Relaxed structures: I4/mmm In(110) on P-3m1 SrMg2Bi2(10-11)

8 cells of In(110) on 2 of SrMg2Bi2(10-11), with [001] along [1-210]; the film is strained by +1.6% and −4.2% in the plane and +2.9% along its normal. The learned potential PET-MAD placed the film on the substrate, for up to three pairs of terminations. DFT then relaxed up to 6 Å on each side of the interface, with the rest of the substrate held and the rest of the film rigid, and the same atoms of each slab alone.

The interface (Bi24In40Mg24Sr12), relaxed in r2SCAN+rVV10:
100
Lattice="4.7958 0 0 0 17.9195 0 0 0 46.08" pbc="T T F"
Mg 2.391 4.413 7.074
Mg 4.789 13.373 7.074
Bi 4.79 5.909 7.364
Bi 2.392 14.869 7.364
Sr 2.394 8.332 7.797
Sr 4.792 17.291 7.797
Bi 2.393 1.739 7.959
Bi 4.791 10.698 7.959
Mg 4.791 3.175 8.842
Mg 2.393 12.134 8.842
Mg 0.001 6.266 10.297
Mg 2.399 15.225 10.297
Bi 2.397 7.78 11.135
Bi 4.795 16.74 11.135
Sr 2.398 1.259 11.436
Sr 0 10.219 11.436
Bi 0 3.685 11.729
Bi 2.398 12.645 11.729
Mg 2.398 5.178 12.51
Mg 0 14.138 12.51
Mg 2.398 8.225 14.041
Mg 0 17.184 14.041
Bi 2.398 0.758 14.823
Bi 0 9.718 14.823
Sr 0 3.184 15.116
Sr 2.398 12.144 15.116
Bi 2.398 5.61 15.409
Bi 0 14.57 15.409
Mg 0 7.103 16.191
Mg 2.398 16.063 16.191
Mg 2.398 1.19 17.721
Mg 0 10.15 17.721
Bi 0 2.683 18.503
Bi 2.398 11.643 18.503
Sr 2.398 5.109 18.796
Sr 0 14.069 18.796
Bi 0 7.535 19.089
Bi 2.398 16.495 19.089
Mg 0 0.069 19.871
Mg 2.398 9.028 19.871
Mg 0 3.115 21.401
Mg 2.398 12.075 21.401
Bi 2.398 4.609 22.183
Bi 0 13.568 22.183
Sr 0.013 7.034 22.491
Sr 2.388 15.985 22.471
Bi 4.783 0.482 22.779
Bi 2.411 9.447 22.787
Mg 2.382 1.978 23.513
Mg 0.014 10.941 23.531
Mg 2.417 5.09 25.068
Mg 4.793 14.008 25.066
Bi 0.036 6.567 25.936
Bi 2.381 15.501 25.895
Sr 2.408 8.971 26.243
Sr 0.005 17.907 26.205
Bi 2.423 2.416 26.422
Bi 4.787 11.383 26.436
Mg 0.025 3.922 27.134
Mg 2.391 12.867 27.207
In 1.684 15.546 29.021
In 1.268 6.518 29.079
In 1.313 2.007 29.527
In 3.831 8.682 29.577
In 1.571 10.914 29.561
In 4.119 13.476 29.63
In 3.972 17.558 29.649
In 3.645 4.403 29.785
In 3.963 11.031 31.85
In 1.577 13.268 31.831
In 3.787 2.003 31.876
In 1.392 4.321 31.902
In 3.896 6.585 31.94
In 1.505 8.716 31.884
In 1.5 17.653 31.866
In 3.9 15.488 32
In 1.491 2.049 34.301
In 3.889 4.289 34.301
In 1.491 6.529 34.301
In 3.889 8.769 34.301
In 1.491 11.009 34.301
In 3.889 13.249 34.301
In 1.491 15.489 34.301
In 3.889 17.729 34.301
In 3.888 2.043 36.663
In 1.49 4.283 36.663
In 3.888 6.523 36.663
In 1.49 8.763 36.663
In 3.888 11.003 36.663
In 1.49 13.243 36.663
In 3.888 15.483 36.663
In 1.49 17.723 36.663
In 1.489 2.046 39.053
In 3.887 4.286 39.053
In 1.489 6.526 39.053
In 3.887 8.766 39.053
In 1.489 11.006 39.053
In 3.887 13.246 39.053
In 1.489 15.486 39.053
In 3.887 17.726 39.053

The strained slab of I4/mmm In(110) alone (In40), relaxed in r2SCAN+rVV10:
40
Lattice="4.7958 0 0 0 17.9195 0 0 0 23.04" pbc="T T F"
In 1.486 2.053 6.768
In 3.884 4.293 6.768
In 1.486 6.533 6.768
In 3.884 8.773 6.768
In 1.486 11.013 6.768
In 3.884 13.253 6.768
In 1.486 15.493 6.768
In 3.884 17.733 6.768
In 3.884 2.052 9.158
In 1.487 4.292 9.158
In 3.884 6.532 9.158
In 1.487 8.772 9.158
In 3.884 11.012 9.158
In 1.487 13.252 9.158
In 3.884 15.491 9.158
In 1.487 17.731 9.158
In 1.488 2.054 11.52
In 3.886 4.293 11.52
In 1.488 6.533 11.52
In 3.886 8.773 11.52
In 1.488 11.013 11.52
In 3.886 13.253 11.52
In 1.488 15.493 11.52
In 3.886 17.733 11.52
In 3.885 2.048 13.882
In 1.488 4.288 13.882
In 3.885 6.527 13.882
In 1.488 8.768 13.882
In 3.885 11.007 13.882
In 1.488 13.247 13.882
In 3.885 15.487 13.882
In 1.488 17.727 13.882
In 1.487 2.05 16.272
In 3.885 4.29 16.272
In 1.487 6.53 16.272
In 3.885 8.77 16.272
In 1.487 11.01 16.272
In 3.885 13.25 16.272
In 1.487 15.49 16.272
In 3.885 17.73 16.272
